Relaxed surfaces of Na3In3CaSr2O9 (C2)

Miller indices refer to the conventional cell with roughly a = 5.8 Å, b = 30.0 Å, c = 5.9 Å, beta = 108.8°. A slab's termination, or an adsorbate's site, needn't be the most stable one. Unless it was free, the lattice is the bulk crystal's, which may come from another functional.

A (10-1) slab (10 Ca, 30 In, 30 Na, 90 O and 20 Sr atoms), relaxed in r2SCAN:
180
Lattice="6.8021 0 0 0 30.0494 0 0 0 25.2085" pbc="T T F"
Sr 3.352 13.329 7.641
Sr 3.379 29.931 7.604
O 5.136 1.799 7.714
Sr 3.368 3.468 7.727
O 5.277 11.8 7.702
O 1.363 14.944 7.71
Na 3.393 16.784 7.729
Sr 3.416 23.344 7.744
Na 3.388 6.782 7.832
O 5.285 8.188 7.828
Na 3.347 9.874 7.849
Ca 6.77 9.983 7.81
O 5.276 14.985 7.787
O 5.326 18.195 7.798
Na 3.361 19.903 7.848
Ca 6.801 20.011 7.809
O 5.294 21.8 7.768
Na 3.366 26.619 7.843
O 5.161 28.163 7.785
Na 6.756 30.025 7.824
O 1.562 1.789 7.94
O 1.363 4.953 7.862
O 5.299 4.978 7.891
O 1.406 24.97 7.856
O 5.307 24.995 7.881
In 6.691 3.256 8.023
In 6.736 6.612 8.016
O 1.511 8.174 8.049
O 1.54 11.742 7.967
In 6.751 13.315 7.981
In 6.801 16.635 7.957
O 1.554 18.196 8.033
O 1.549 21.777 7.988
In 6.743 23.346 8.045
In 6.724 26.676 7.976
O 1.558 28.147 7.995
O 3.138 30.005 10.035
O 0.008 13.204 10.133
O 0.015 16.725 10.149
In 1.664 1.602 10.174
Na 4.979 1.68 10.159
O 0.06 3.193 10.156
Ca 1.646 5.007 10.246
O 0.055 6.693 10.201
In 1.624 8.317 10.241
O 0.138 9.999 10.183
O 3.129 9.978 10.222
In 1.65 11.646 10.199
Na 5.012 11.61 10.158
Na 1.636 15.012 10.228
Sr 4.963 14.999 10.205
In 1.634 18.28 10.236
Sr 5.051 18.457 10.241
O 0.165 20.012 10.184
O 3.132 20.003 10.225
In 1.661 21.631 10.219
Na 5.023 21.721 10.214
O 0.085 23.25 10.176
Ca 1.653 25.044 10.244
O 0.053 26.735 10.156
In 1.634 28.336 10.2
Sr 5.023 28.372 10.233
O 0.167 30.013 10.206
O 3.192 3.222 10.304
Na 4.975 4.984 10.261
Sr 5.036 8.346 10.271
O 3.239 13.188 10.277
O 3.204 23.254 10.305
Na 4.99 25.019 10.262
O 3.197 6.721 10.385
O 3.246 16.775 10.39
O 3.202 26.755 10.391
O 1.683 1.736 12.427
O 1.705 8.239 12.447
O 1.715 11.739 12.435
O 1.696 18.247 12.449
O 1.663 28.245 12.434
O 1.72 21.753 12.456
Na 3.266 -0.001 12.604
Sr 6.667 0.006 12.604
In 3.266 3.251 12.604
Sr 6.667 3.42 12.604
O 1.799 4.956 12.597
O 4.733 4.956 12.611
In 3.266 6.612 12.604
Na 6.667 6.695 12.604
Ca 3.266 10.027 12.604
Na 6.667 10.015 12.604
In 3.266 13.301 12.604
Sr 6.667 13.326 12.604
O 1.799 14.958 12.602
O 4.733 14.958 12.607
In 3.266 16.642 12.604
Na 6.667 16.708 12.604
Ca 3.266 20.036 12.604
Na 6.667 20.026 12.604
In 3.266 23.34 12.604
Sr 6.667 23.36 12.604
O 1.788 24.993 12.596
O 4.744 24.993 12.613
Na 6.667 26.638 12.604
In 3.266 26.685 12.604
O 4.849 1.736 12.782
O 4.827 8.239 12.762
O 4.817 11.739 12.773
O 4.836 18.247 12.759
O 4.812 21.753 12.752
O 4.869 28.245 12.774
O 3.335 6.721 14.823
O 3.286 16.775 14.818
O 3.33 26.755 14.817
O 3.34 3.222 14.905
Na 1.557 4.984 14.947
Sr 1.496 8.346 14.937
O 3.293 13.188 14.932
O 3.328 23.254 14.904
Na 1.542 25.019 14.947
In 4.868 1.602 15.035
Na 1.553 1.68 15.049
Ca 4.886 5.007 14.963
O 6.477 6.693 15.008
In 4.908 8.317 14.967
O 3.403 9.978 14.987
O 6.394 9.999 15.025
In 4.882 11.646 15.009
Sr 1.569 14.999 15.004
Na 4.896 15.012 14.981
In 4.898 18.28 14.973
Sr 1.481 18.457 14.967
O 3.4 20.003 14.983
O 6.367 20.012 15.024
In 4.871 21.631 14.99
Na 1.509 21.721 14.994
O 6.447 23.25 15.032
Ca 4.879 25.044 14.964
In 4.898 28.336 15.009
Sr 1.509 28.372 14.976
O 6.365 30.013 15.002
O 6.472 3.193 15.053
Na 1.52 11.61 15.051
O 6.524 13.204 15.076
O 6.517 16.725 15.06
O 6.479 26.735 15.053
O 3.394 30.005 15.173
In 6.643 3.256 17.185
In 6.598 6.612 17.193
O 5.021 8.174 17.159
O 4.992 11.742 17.241
In 6.583 13.315 17.228
O 4.978 18.196 17.176
O 4.983 21.777 17.221
In 6.591 23.346 17.163
In 6.61 26.676 17.232
O 4.974 28.147 17.214
O 4.97 1.789 17.268
O 1.233 4.978 17.318
O 5.169 4.953 17.346
In 6.533 16.635 17.251
O 1.225 24.995 17.328
Na 3.144 6.782 17.376
O 1.247 8.188 17.381
Na 3.185 9.874 17.36
Ca 6.564 9.983 17.398
O 1.256 14.985 17.422
O 1.206 18.195 17.41
Na 3.171 19.903 17.361
Ca 6.533 20.011 17.399
O 1.238 21.8 17.44
O 5.126 24.97 17.352
Na 3.166 26.619 17.366
O 1.371 28.163 17.423
Na 6.578 30.025 17.385
O 1.396 1.799 17.495
Sr 3.164 3.468 17.481
O 1.255 11.8 17.506
O 5.169 14.944 17.498
Na 3.139 16.784 17.479
Sr 3.116 23.344 17.464
Sr 3.18 13.329 17.567
Sr 3.153 29.931 17.604

A (191) slab (10 Ca, 30 In, 30 Na, 90 O and 20 Sr atoms), relaxed in r2SCAN with the first 36 atoms held:
180
Lattice="9.4994 0 0 1.9397 21.4426 0 0 0 25.2482" pbc="T T F"
O 2.037 0.177 12.466
O 4.496 2.663 12.473
O 9.014 7.237 12.472
O 1.963 9.817 12.464
O 6.491 14.472 12.472
O 8.956 16.986 12.482
In 9.306 0.147 12.625
Sr 4.556 0.156 12.634
Ca 2.133 2.55 12.646
Na 6.883 2.522 12.618
In 4.46 4.901 12.614
Na 9.209 4.865 12.577
O 6.674 5.049 12.583
O 4.558 7.143 12.565
Sr 2.036 7.284 12.615
In 6.786 7.28 12.61
Sr 4.363 9.689 12.637
Na 9.113 9.701 12.649
In 1.94 12.045 12.611
In 4.266 14.414 12.597
Na 1.843 16.837 12.638
In 8.919 19.186 12.603
O 11.152 19.355 12.589
Na 6.689 12.112 12.678
O 4.164 12.195 12.66
O 2.041 14.289 12.652
Sr 9.016 14.542 12.727
Ca 6.593 16.856 12.658
Na 4.169 19.253 12.672
O 9.016 21.43 12.652
O 9.269 2.375 12.756
O 2.245 4.867 12.761
O 6.762 9.514 12.763
O 9.215 12.092 12.762
O 4.23 16.678 12.784
O 6.686 19.168 12.773
Sr 4.327 5.024 7.735
O 4.393 11.947 7.705
Sr 1.763 12.144 7.711
Sr 4.252 14.523 7.722
Na 9.278 0.284 7.798
O 6.812 0.403 7.806
O 8.999 2.792 7.848
O 1.812 5.038 7.768
Na 6.72 7.386 7.789
O 4.271 7.526 7.779
Na 8.896 9.643 7.774
O 6.446 9.909 7.846
O 8.785 12.027 7.796
Na 8.906 14.572 7.845
O 1.842 14.685 7.805
O 6.286 19.336 7.787
Sr 8.82 19.361 7.779
Ca 4.427 0.253 7.889
Na 1.952 2.609 7.854
O 6.904 4.759 7.871
Ca 1.905 7.387 7.875
Na 6.615 16.932 7.916
O 3.985 17.041 7.868
O 1.914 19.043 7.883
O 2.103 0.003 8.034
In 6.842 2.536 8.007
O 4.619 2.586 7.999
In 9.152 4.97 7.986
O 9.066 7.146 8.024
O 2.112 9.734 7.977
In 4.309 9.691 7.998
In 6.633 12.083 7.969
O 6.593 14.264 8.044
In 1.76 16.823 8.038
O 9.096 16.948 8.044
In 4.134 19.253 7.998
In 2.132 0.165 10.23
O 4.352 0.357 10.185
In 4.448 2.585 10.232
O 6.694 2.602 10.179
Na 2.051 4.946 10.208
O 9.136 5.067 10.175
Na 4.351 7.269 10.18
In 9.111 7.315 10.241
O 1.825 7.489 10.176
O 9.213 9.551 10.177
In 1.925 9.716 10.213
O 4.17 9.675 10.159
O 6.603 12.205 10.176
In 6.597 14.45 10.236
In 8.916 16.844 10.23
O 1.671 16.898 10.204
Na 6.527 19.263 10.233
O 4.108 19.385 10.191
Na 6.877 0.189 10.26
O 2.227 2.407 10.267
Sr 9.219 2.569 10.288
O 4.418 4.8 10.306
Ca 6.764 4.983 10.259
Sr 6.716 9.694 10.27
O 1.918 11.933 10.31
Na 4.247 12.137 10.253
Sr 9.024 12.125 10.255
Na 1.88 14.492 10.265
O 4.382 14.501 10.335
O 8.813 14.628 10.287
O 6.699 16.706 10.283
O 8.888 19.111 10.334
Ca 11.226 19.286 10.276
O 9.412 0.147 10.403
O 6.898 7.286 10.394
Sr 4.193 16.928 10.352
O 9.326 0.24 14.856
O 4.354 4.831 14.919
O 6.807 7.404 14.868
O 1.839 12.056 14.859
O 4.299 14.565 14.88
O 8.811 19.2 14.852
Na 2.207 0.122 15.015
Ca 6.98 0.12 14.998
Na 4.505 2.484 14.983
In 9.293 2.477 14.985
O 2.02 2.611 15.037
O 9.414 4.709 14.952
In 2.139 4.838 15.013
Sr 6.867 4.863 14.994
Na 4.471 7.261 15.008
Sr 9.207 7.26 15.02
In 6.802 9.623 15.016
Na 2 9.717 15.035
In 9.123 11.981 14.999
Ca 1.952 14.426 15.019
In 4.274 16.757 15.002
O 6.505 16.924 15.048
Na 8.986 16.853 15.03
Sr 1.843 19.186 14.999
In 6.592 19.151 15.019
O 7.051 2.427 15.06
O 2.133 7.095 15.074
O 4.576 9.649 15.103
O 6.9 11.863 15.082
Sr 4.369 12.119 15.104
O 9.099 14.248 15.112
Na 6.686 14.428 15.05
O 2.031 16.735 15.086
O 4.368 18.998 15.071
O 6.557 21.404 15.074
O 9.021 9.778 15.153
In 4.613 0.1 17.227
In 6.943 2.441 17.245
O 9.128 2.357 17.204
O 2.155 5 17.241
In 2.135 7.253 17.229
In 9.112 14.376 17.249
O 6.605 19.292 17.246
In 4.416 9.592 17.264
O 6.671 9.63 17.275
O 9.154 12.166 17.277
In 1.869 16.77 17.266
O 4.133 16.779 17.262
O 6.763 0.273 17.371
O 4.692 2.32 17.415
O 6.895 4.565 17.443
Na 6.815 7.309 17.446
O 2.248 9.448 17.388
Ca 6.749 12.054 17.434
O 1.79 14.584 17.385
O 9.199 16.576 17.402
O 1.905 18.909 17.448
Ca 4.213 19.193 17.41
Na 9.007 19.168 17.443
O 2.503 0.027 17.485
Na 9.199 0.018 17.457
Sr 2.073 2.404 17.482
Na 9.24 4.892 17.462
O 9.514 7.296 17.453
O 4.299 7.404 17.517
O 4.457 11.747 17.504
Na 2.075 12.043 17.476
O 6.978 14.332 17.503
Na 4.208 14.419 17.529
Sr 6.707 16.737 17.508
Sr 4.549 4.899 17.558
Sr 9.266 9.679 17.628

A (11-1) slab (6 Ca, 18 In, 18 Na, 54 O and 12 Sr atoms), relaxed in r2SCAN with the first 44 atoms held:
108
Lattice="6.8021 0 0 -1.633 15.2111 0 0 0 29.5055" pbc="T T F"
O 1.569 11.548 12.054
In 0 13.135 12.147
Sr 3.401 13.142 12.148
O -1.487 14.792 12.39
O 1.487 14.786 12.426
In 1.633 1.223 12.668
Na 5.034 1.317 12.683
O 0.065 2.828 12.773
O 3.201 2.782 13.062
Ca 1.633 4.586 13.199
Na 5.034 4.559 13.195
O 0.068 6.288 13.329
O 3.198 6.245 13.601
In 1.633 7.839 13.713
Sr 5.034 7.851 13.715
O 0.135 9.474 13.966
O 3.131 9.472 13.977
In 1.633 11.121 14.232
Na 5.034 11.071 14.224
O 0.002 12.661 14.328
O 3.264 12.616 14.615
Na 1.633 14.468 14.761
Sr 5.034 14.452 14.758
O 1.642 1.014 14.888
O 4.89 0.968 15.182
In 3.266 2.483 15.27
Sr -0.135 2.662 15.299
O 1.781 4.182 15.533
O 4.751 4.18 15.544
In 3.266 5.789 15.793
Na -0.135 5.885 15.808
O 1.703 7.399 15.904
O 4.829 7.355 16.183
Na -0.135 9.107 16.317
Ca 3.266 9.146 16.323
O 1.697 10.856 16.435
O 4.835 10.807 16.744
Sr -0.135 12.401 16.837
In 3.266 12.394 16.836
O 4.753 14.045 17.116
O 1.779 14.051 17.079
In 4.899 0.482 17.358
Na 1.498 0.576 17.372
O 3.331 2.087 17.463
O 3.657 0.928 7.573
Na 1.875 2.371 7.72
In 4.956 2.334 8.075
O -0.13 3.504 8.303
O 3.549 3.914 8.263
Na 1.77 5.345 8.524
Ca 5.157 5.456 8.489
O 3.663 7.172 8.72
O -0.053 7.078 8.945
Sr 1.791 8.672 8.901
In 5.119 8.612 9.238
O -0.213 10.206 9.294
O 3.677 10.232 9.338
Na 1.751 11.828 9.514
In 5.106 11.857 9.68
O 3.56 13.304 9.744
Sr 1.734 15.024 9.659
O -0.07 13.264 9.958
Na 5.146 15.119 10.077
O 5.197 1.747 10.183
O 1.591 1.685 10.479
In 0.004 3.196 10.568
Sr 3.384 3.361 10.643
O 5.342 4.937 10.805
O 1.477 4.916 10.861
In 0.026 6.53 11.101
Na 3.39 6.619 11.089
O 5.255 8.137 11.328
O 1.577 8.11 11.47
Ca 0.025 9.896 11.648
Na 3.366 9.869 11.665
O 5.23 11.542 11.861
O 6.461 2.063 17.666
Na 1.546 3.81 17.82
Ca 4.873 3.832 17.832
O 3.333 5.539 18.022
O -0.329 5.483 18.174
Sr 1.499 7.107 18.35
In 4.908 7.07 18.365
O -0.412 8.724 18.727
O 3.432 8.726 18.676
Na 1.588 10.289 18.852
In 4.901 10.349 18.9
O 3.342 11.9 19.219
O -0.28 11.859 19.271
Na 4.935 13.805 19.399
O 4.96 0.33 19.593
Sr 1.492 13.802 19.66
O 1.359 0.322 19.773
In -0.182 1.78 19.766
Sr 3.142 1.945 20.085
O 1.225 3.421 20.175
O 5.141 3.4 20.207
In -0.218 5.017 20.303
Na 3.148 5.13 20.491
O 5 6.565 20.527
O 1.256 6.488 20.745
Na 3.113 8.057 20.965
Ca -0.227 8.17 21.037
O 1.484 9.737 21.277
O 5.156 10.085 21.276
In 0.042 11.275 21.285
Sr 3.154 11.361 21.669
O 1.243 12.769 21.87
